Relaxed structures: amorphous Hf0.8Y0.2O1.63N0.18 on GaN

The learned potential PET-MAD made the insulator by melting and quenching. DFT then relaxed each cell, the stacks only partly.

A cell of the glass alone (Hf28N7O56Y7), relaxed in r2SCAN:
98
Lattice="10.6533 -0.0475 0.2811 -0.0475 11.1496 -0.2636 0.2811 -0.2636 11.0223" pbc="T T T"
O 2.501 10.756 -0.075
O 3.024 2.336 0.11
O 9.43 5.333 0.157
O 7.428 10.812 0.203
O 10.239 0.998 0.291
Hf 0.213 6.888 0.303
Hf 0.416 10.429 0.361
O 5.788 2.15 0.471
N 6.843 6.519 0.583
Hf 2.26 4.186 0.862
O 1.282 8.607 0.932
Y 7.718 8.72 0.962
Hf 3.286 8.999 1.01
Hf 5.064 5.8 1.342
Hf 2.821 1.116 1.642
O 8.773 3.023 1.588
N 1.223 5.741 1.551
Hf 8.621 0.825 1.679
Hf 8.184 5.236 1.72
O 9.409 10.089 1.682
O 9.227 7.209 2.004
O 3.841 7.345 2.037
O 6.304 4.418 2.086
O 1.567 2.818 2.212
O 3.832 10.515 2.17
O 1.177 0.181 2.374
Hf 5.939 2.419 2.527
O 3.512 4.711 2.62
O 6.993 0.732 2.93
N 4.053 1.873 3.131
O 7.282 8.576 3.135
Hf 2.203 6.356 3.333
Y 10.236 3.296 3.647
O 8.932 5.08 3.553
O 9.411 1.187 3.74
Hf 9.295 8.029 3.893
O 0.519 7.386 3.958
Hf 2.791 3.262 4.112
O 1.284 4.781 4.247
O 6.727 3.05 4.326
Hf 0.405 0.179 4.417
O 6.052 6.132 4.427
Hf 3.977 0.099 4.471
O 9.557 9.929 4.473
Hf 6 8.193 4.639
O 2.067 10.255 4.599
O 1.022 2.276 4.739
O 4.436 9.349 4.651
Hf 7.687 0.185 4.956
Hf 7.455 4.728 5.078
N 3.322 6.885 5.058
O 5.707 0.578 5.313
O 3.968 4.06 5.454
O 8.568 7.087 5.502
O 7.263 9.505 5.62
O 3.205 1.605 5.733
Hf 2.648 8.628 5.81
O 9.188 4.041 6.038
Y 10.655 5.838 6.146
Hf 4.778 5.74 6.186
O 0.281 0.543 6.355
O 8.061 1.3 6.471
Y 5.239 2.495 6.502
O 5.831 7.566 6.584
O 0.97 7.829 6.636
N 6.434 4.439 6.77
Hf 1.404 2.255 6.86
O 1.422 4.45 7.073
Hf 7.83 8.245 7.29
N 3.448 9.216 7.631
Hf 8.252 2.92 7.706
O 9.379 6.651 8.008
O 9.311 9.363 7.985
O 4.025 6.201 8.057
O 10.342 2.552 8.174
O 3.691 3.29 8.321
O 6.466 9.501 8.323
O 1.824 0.958 8.357
O 6.331 2.271 8.496
Hf 0.198 8.002 8.47
Hf 4.988 8.073 8.504
Y 10.244 0.15 8.678
Hf 2.419 5.007 8.669
O 6.9 7.085 8.819
Hf 2.896 10.709 8.865
O 8.343 4.124 9.318
O 0.871 9.798 9.317
O 4.591 0.61 9.361
O 8.591 1.371 9.386
N 1.363 6.633 9.443
Y 6.786 0.215 9.713
Hf 8.3 6.058 9.722
Hf 4.832 2.619 9.86
O 1.493 3.849 10.13
Y 10.022 2.947 10.42
O 9.515 7.708 10.457
O 4.663 8.414 10.47
O 4.361 4.558 10.908

A cell of the glass alone (Hf28N7O56Y7), relaxed in r2SCAN:
98
Lattice="10.7457 0.3291 -0.0028 0.3291 11.1679 -0.1367 -0.0028 -0.1367 11.0625" pbc="T T T"
N 5.13 4.675 0.037
O 7.237 1.231 0.083
Y 1.346 9.653 0.124
O 10.599 4.367 0.278
O 3.708 9.955 0.542
Hf 6.492 3.176 0.593
O 0.233 0.405 0.736
O 8.419 6.407 0.785
O 10.854 8.121 0.827
Hf 9.11 1.277 0.887
O 2.604 6.022 0.857
O 2.216 2.097 0.99
Hf 1.875 4.075 1.035
N 5.454 7.606 1.242
Y 4.084 0.932 1.35
O 8.443 3.167 1.55
O 8.152 8.91 1.562
Hf 4.488 5.738 1.68
Hf 9.493 5.005 2.023
O 5.742 10.499 2.037
O 2.175 8.944 2.088
Hf 1.47 7.09 2.181
O 0.64 5.084 2.428
Hf 7.26 7.281 2.372
O 5.76 2.769 2.497
O 3.369 4.135 2.541
Hf 4.227 8.93 2.462
O 8.575 0.568 2.696
O 6.436 5.333 2.721
Hf 7.52 10.301 2.965
O 3.505 7.008 3.152
O 8.981 6.644 3.359
O 3.515 1.147 3.456
O 6.407 8.532 3.733
O 9.138 3.972 3.816
Hf 7.121 3.778 3.894
Hf 4.047 2.974 4.087
O 0.944 7.192 4.117
O 9.18 9.514 4.149
O 4.024 9.721 4.31
O 0.856 0.219 4.517
Hf 9.899 7.811 4.846
Y 9.568 0.314 4.889
O 7.087 10.95 4.857
Hf 2.667 0.233 5.108
N 5.842 2.731 5.145
O 4.144 4.76 5.18
Y 2.695 6.393 5.235
O 7.199 5.026 5.614
Hf 5.667 9.213 5.591
O 2.921 2.232 5.738
O 1.327 4.528 5.742
O 8.45 1.971 5.925
Y 9.889 4.233 5.876
O 4.463 7.647 6.162
N 9.629 6.388 6.325
Hf 6.32 1.19 6.437
O 7.259 8.298 6.486
O 10.894 8.647 6.482
N 5.11 11 6.594
Hf 5.478 4.297 6.658
O 2.478 10.426 6.758
Hf 7.714 6.52 7.103
O 10.324 11.252 7.09
Hf 1.976 3.396 7.188
O 0.311 2.27 7.255
O 2.127 6.843 7.461
Hf 0.893 9.677 7.727
O 8.756 3.867 7.828
O 3.629 4.592 7.832
Hf 9.209 1.859 7.875
O 5.565 2.699 7.885
Hf 10.846 6.953 7.921
N 5.982 5.854 7.997
Hf 4.058 6.915 8.046
O 7.49 0.631 8.163
Hf 3.9 10.952 8.21
O 0.454 4.689 8.42
O 2.971 1.762 8.615
O 3.983 8.921 8.658
N 8.941 6.621 9.126
O 10.976 8.657 9.248
O 1.905 10.68 9.32
Hf 4.217 3.363 9.522
Hf 9.476 4.584 9.587
O 5.429 10.747 9.688
Hf 7.437 10.798 9.682
O 9.702 2.105 9.843
O 4.51 6.949 9.968
Y 1.183 1.611 10.138
O 2.342 3.687 10.138
O 7.09 8.685 10.051
Y 6.599 6.054 10.187
O 7.644 4.104 10.312
Hf 5.042 8.805 10.473
O 9.215 10.279 10.593
O 4.926 2.004 10.807
Hf 9.168 8.174 10.78

A cell of the glass alone (Hf28N7O56Y7), relaxed in r2SCAN:
98
Lattice="10.8252 0.1732 -0.0594 0.1732 10.5651 0.0445 -0.0594 0.0445 11.0213" pbc="T T T"
Hf 7.801 1.584 0.123
N 10.828 5.235 0.234
O 2.626 9.232 0.186
O 10.822 0.334 0.541
Hf 4.521 1.583 0.477
O 5.109 10.055 0.731
O 8.117 10.162 0.716
O 2.552 1.214 0.783
O 5.443 4.989 0.754
O 8.374 6.251 0.867
Hf 10.446 3.283 1.05
Y 6.292 6.9 1.053
O 10.493 8.454 1.209
O 3.622 7.236 1.342
O 6.285 1.838 1.534
O 8.938 2.117 1.788
Y 3.073 5.072 1.771
Hf 10.27 6.548 1.797
O 3.902 2.946 1.995
Hf 3.732 9.143 2.071
O 1.402 3.385 2.227
O 5.802 8.357 2.638
Hf 10.814 10.037 2.56
Y 6.77 10.338 2.619
O 9.938 4.547 2.748
O 2.01 9.972 2.742
Hf 2.269 1.512 2.759
Y 5.738 3.726 2.908
O 1.274 5.999 2.932
O 4.104 0.503 3.052
O 0.206 1.257 3.191
O 6.65 5.816 3.163
O 8.969 7.131 3.321
O 8.972 10.447 3.482
O 4.21 5.43 3.817
Hf 9.15 1.856 4.044
N 7.689 3.273 3.975
Hf 8.392 5.21 3.992
Hf 0.869 4.143 4.12
O 3.7 8.18 4.131
O 0.249 8.47 4.091
Hf 5.394 7.08 4.27
O 2.341 2.493 4.577
Y 1.888 7.164 4.741
O 6.17 10.356 4.75
O 5.215 3.098 5.147
O 10.431 5.868 5.056
Hf 9.49 8.012 5.134
Y 4.244 0.987 5.265
N 10.544 3.109 5.321
O 7.221 7.946 5.349
O 2.161 5.015 5.548
O 7.985 1.351 5.762
N 7.863 5.093 5.987
O 2.256 0.222 6.102
Hf 7.126 3.156 6.109
Hf 4.018 4.548 6.231
O 5.267 6.276 6.201
O 9.21 9.571 6.293
Hf 7.283 10.028 6.329
Hf 1.397 2.112 6.496
Hf 9.854 4.769 6.744
O 0.877 7.987 6.688
O 3.331 2.618 7.016
O 9.134 7.033 6.963
Hf 7.052 6.761 7.168
O 5.493 0.587 7.254
O 8.751 3.177 7.53
Hf 1.736 9.543 7.594
O 5.76 3.646 7.678
O 0.724 3.491 7.869
O 6.699 8.686 7.866
O 0.771 0.939 8.143
O 3.651 5.174 8.115
Hf 4.742 2.068 8.437
Hf 10.53 7.595 8.377
O 3.315 8.776 8.534
N 10.166 5.499 8.659
Hf 9.899 2.381 8.91
O 6.943 5.766 9.065
O 1.443 6.691 9.173
N 0.51 9.245 9.288
Y 5.268 9.59 9.342
O 3.448 0.757 9.44
O 8.913 0.767 9.52
Hf 1.148 4.709 9.602
Hf 4.937 5.092 9.66
O 9.079 7.834 9.753
O 6.04 1.216 9.929
O 4.406 3.185 10.114
Hf 8.765 5.415 10.129
O 4.955 7.31 10.068
Hf 1.495 0.38 10.297
Hf 2.921 7.541 10.276
O 0.664 2.586 10.365
N 8.798 3.352 10.44
O 2.929 5.388 10.613
Hf 9.678 9.57 10.575

A cell of the glass alone (Hf28N7O56Y7), relaxed in r2SCAN:
98
Lattice="10.9534 -0.1023 -0.0479 -0.1023 10.7921 -0.1614 -0.0479 -0.1614 10.8795" pbc="T T T"
Y 8.635 5.83 -0.051
O 10.579 7.199 0.097
N 3.462 7.139 0.154
Hf 10.608 1.514 0.302
O 8.34 8.879 0.408
Hf 2.643 3.637 0.507
O 1.521 0.791 0.711
O 4.562 4.436 0.656
O 1.571 8.896 0.724
Hf 7.308 1.898 0.832
Hf 3.582 9.174 1.006
Hf 5.238 6.277 1.115
Hf 1.553 6.829 1.144
O 0.669 3.182 1.221
Hf 10.37 8.982 1.222
O 5.483 8.334 1.315
N 9.133 1.481 1.711
O 7.182 6.169 1.698
O 6.429 0.275 1.823
O 9.403 4.835 1.797
Hf 7.078 9.25 2.054
O 2.041 5.114 2.227
N 3.37 2.666 2.401
O 6.63 3.053 2.402
Hf 1.924 1.143 2.601
N 3.254 10.452 2.628
O 0.31 7.74 2.695
O 0.391 10.34 2.737
O 2.973 7.716 2.755
O 8.954 8.788 2.844
Hf 0.026 4.174 2.924
Hf 7.629 4.708 3.074
O 4.922 5.719 3.128
Y 5.053 1.2 3.292
O 0.315 2.144 3.585
Hf 3.47 4.325 3.647
Hf 1.766 9.062 3.596
Hf 9.212 1.536 3.791
O 6.204 9.194 3.851
N 9.257 3.532 4.042
O 0.027 5.852 4.278
Hf 9.78 7.592 4.308
O 8.351 6.172 4.394
O 1.585 3.918 4.51
Y 4.694 7.578 4.537
O 7.432 1.225 4.739
O 2.401 1.162 4.813
O 6.977 4.222 5.07
O 4.519 3.334 5.207
O 0.465 8.757 5.224
O 3.152 9.064 5.242
O 3.137 5.748 5.417
O 5.082 0.702 5.519
O 10.236 0.877 5.51
O 8.894 8.968 5.605
Hf 0.921 2.22 5.65
Hf 8.915 4.571 5.768
Hf 1.105 5.422 5.883
Y 6.928 9.951 5.858
Hf 6.349 2.517 6.041
Hf 3.332 0.056 6.198
O 6.007 7.991 6.211
O 10.762 3.776 6.472
O 10.025 6.332 6.463
Hf 10.444 9.963 6.503
O 2.147 3.5 6.926
O 8.195 3.075 6.992
Hf 3.933 4.448 6.978
O 1.359 0.489 7.15
O 6.525 1.104 7.653
O 5.704 3.744 7.654
O 8.988 -0.04 7.831
O 4.258 6.397 7.753
O 1.315 6.104 7.939
O 3.903 0.224 8.09
Y 6.277 7.199 8.167
O 10.713 8.845 8.198
Hf 10.334 6.837 8.363
Hf 8.315 1.823 8.618
O 6.472 9.244 8.696
Y 0.687 3.817 8.772
O 8.434 7.39 8.863
N 3.55 4.248 9.101
O 9.873 5.039 9.115
Hf 5.576 0.179 9.319
O 10.188 2.097 9.345
Hf 2.95 6.126 9.262
Hf 8.558 9.51 9.386
Y 2.107 0.194 9.479
Hf 5.495 3.809 9.745
O 1.924 2.303 9.835
N 7.651 0.482 10.088
O 6.215 5.758 10.08
O 7.588 3.247 10.172
O 3.905 10.132 10.291
O 5.317 1.893 10.412
O 1.502 5.134 10.548
O 10.249 10.176 10.462

A cell of the glass alone (Hf28N7O56Y7), relaxed in r2SCAN:
98
Lattice="11.1602 -0.1617 -0.0361 -0.1617 11.1996 0.2011 -0.0361 0.2011 10.7702" pbc="T T T"
Hf 6.505 0.642 0.055
N 0.795 7.24 0.305
O 6.075 6.297 0.597
O 3.473 2.931 0.73
Y 5.381 8.62 0.789
O 4.688 10.812 0.816
Hf 2.688 6.341 0.924
Hf 5.077 4.171 0.962
Hf 3.26 0.827 1.097
N 9.317 7.592 1.17
N 1.89 10.371 1.244
O 5.816 2.188 1.328
O 9.913 2.709 1.351
Y 8.764 9.924 1.431
O 7.757 0.523 1.693
Hf 7.907 2.509 1.794
Hf 0.667 3.386 1.976
O 1.23 5.315 2.045
O 6.797 4.256 2.241
Hf 10.935 6.738 2.165
O 3.381 7.906 2.242
O 4.033 5.356 2.292
Y 7.669 6.361 2.292
O 1.852 1.853 2.42
O 6.954 8.558 2.418
O 9.564 5.396 3.012
Hf 2.215 9.483 3.069
O 3.642 0.049 3.258
N 0.513 8.37 3.284
O 8.991 10.208 3.734
O 8.093 2.445 3.827
O -0.057 3.395 3.791
Y 3.792 6.643 4.132
O 1.015 10.826 4.34
Hf 2.319 1.33 4.354
Y 5.982 3.265 4.421
Hf 7.327 9.051 4.379
Hf 9.425 3.942 4.539
O 3.766 2.797 4.564
Hf 10.676 9.41 4.635
O 5.957 7.428 4.703
O 6.255 10.767 4.711
O 3.385 8.766 4.763
O 8.897 7.888 4.859
O 7.542 4.884 4.951
O 2.208 5.635 5.402
Hf 4.428 10.306 5.413
O 4.834 4.938 5.47
Y 8.215 0.676 5.672
O 3.338 0.432 5.92
O 9.625 2.326 5.93
O 1.546 2.477 5.916
O 0.052 7.961 5.991
Hf 6.4 6.084 6.136
Hf 3.081 3.893 6.177
O 6.478 2.196 6.281
O 10.327 4.803 6.274
O 7.516 9.362 6.501
N 10.078 10.18 6.572
Hf 0.97 6.412 6.825
Hf 9.345 8.212 6.863
Hf -0.008 3.003 7.106
O 7.884 6.825 7.303
N 4.944 9.871 7.401
O 7.116 4.587 7.718
O 2.391 7.303 7.73
O 1.493 4.379 7.783
O 5.166 6.549 7.75
O 8.241 0.286 7.921
N 3.952 3.079 7.883
Hf 9.05 5.175 7.973
Y 3.719 0.528 8.077
Hf 5.951 2.927 8.115
O 10.467 6.692 8.165
O -0.016 1.498 8.417
Hf 3.975 8.263 8.389
Hf 6.838 9.865 8.384
Hf 9.972 10.768 8.53
O 9.85 3.519 8.634
O 8.748 8.902 8.825
O 2.648 9.869 8.841
O 5.771 1.078 8.918
Hf 6.465 6.189 9.378
O 5.899 8.26 9.416
Hf 2.582 3.47 9.63
O -0.09 9.505 9.575
O 5.794 4.301 9.84
O 8.492 6.016 9.769
O 2.771 1.42 9.864
Hf 10.031 7.617 10.051
Hf 10.021 2.199 10.177
O 3.303 5.279 10.332
O 9.849 0.241 10.442
O 7.951 2.405 10.416
O 3.455 8.062 10.434
Hf 1.679 9.305 10.48
O 0.744 3.295 10.604
O 7.024 10.2 10.622

A cell of the glass alone (Hf28N7O56Y7), relaxed in r2SCAN:
98
Lattice="11.1557 0.1384 -0.2562 0.1384 11.309 -0.0076 -0.2562 -0.0076 10.8994" pbc="T T T"
O 4.509 2.789 -0.04
Y 10.581 5.025 0.023
Hf 8.75 8.417 -0.016
Y 5.319 8.21 0.148
N 0.935 10.666 0.295
O 8.977 1.826 0.493
O 7.163 3.982 0.575
O 9.335 6.62 0.61
Hf 10.077 11.281 0.693
Hf 4.82 0.848 0.773
O 1.135 7.74 0.835
Hf 2.769 6.538 1.034
Hf 2.512 3.25 1.068
O 5.618 10.305 1.142
O 1.369 4.951 1.332
O 7.265 8.154 1.257
N 9.952 9.332 1.286
N 5.255 6.026 1.404
O 3.018 1.145 1.619
O 3.729 8.334 1.652
O 9.524 4.397 2.049
Y 7.749 6.021 1.98
O 8.584 11.396 2.233
O 6.001 1.262 2.316
O 0.913 2.437 2.257
Hf 0.608 9.008 2.308
Y 7.852 2.543 2.367
O 3.797 3.703 2.522
O 11.191 11.2 2.743
Hf 6.818 10.655 2.785
Hf 1.721 0.708 3.097
O 2.966 6.486 3.205
Hf 10.819 3.681 3.302
Hf 4.834 5.139 3.252
O 2.395 10.017 3.301
O 9.742 2.016 3.471
O 6.806 4.504 3.476
Hf 3.791 8.572 3.576
N 0.178 7.619 3.732
O 5.532 9.568 4.009
O 8.202 9.42 4.052
Hf 9.413 0.131 4.163
O 8.137 6.784 4.167
O 5.273 7.019 4.364
O 7.328 0.548 4.454
O 1.249 4.568 4.502
Hf 9.817 8.164 4.742
O 2.054 1.711 4.76
O 9.695 4.151 4.902
Hf 1.431 6.542 4.92
Hf 6.815 8.244 5.08
O 4.233 4.587 5.281
O 2.913 7.922 5.333
O 10.453 9.979 5.343
Hf 8.007 4.973 5.408
Hf 2.392 3.376 5.811
O 9.423 1.101 6.017
O 11.021 7.077 6.004
N 7.152 3.15 6.06
Hf 4.303 6.647 6.194
Hf 7.351 1.131 6.363
O 8.306 7.839 6.49
O 5.529 8.284 6.747
O 2.559 5.765 6.829
N 6.198 5.782 6.766
Hf 5.527 3.908 6.904
O 0.866 3.426 7.074
O 9.059 5.202 7.126
O 8.001 10.504 7.194
Y 9.939 2.996 7.323
N 3.604 3.045 7.517
Y 10.317 10.683 7.501
O 5.665 0.737 7.569
Hf 10.065 6.792 7.816
Hf 6.793 7.309 8.123
O 10.882 1.241 8.401
O 8.097 1.527 8.352
O 10.778 8.623 8.565
O 1.509 10.329 8.604
Y 1.945 4.513 8.695
Hf 4.527 1.834 8.857
O 5.951 3.513 8.916
Hf 7.121 10.902 8.916
O 8.537 7.242 9.087
O 0.15 5.664 9.26
O 9.294 3.783 9.421
O 6.519 9.028 9.421
O 5.672 6.396 9.561
O 3.407 0.489 9.821
Hf 1.292 0.654 9.787
Hf 7.745 2.732 9.925
Hf 1.222 8.883 9.951
O 8.793 10.491 9.981
O 1.461 2.737 10.146
O 2.894 7.741 10.112
O 6.13 1.03 10.192
O 3.072 4.991 10.609
Hf 5.153 4.753 10.693
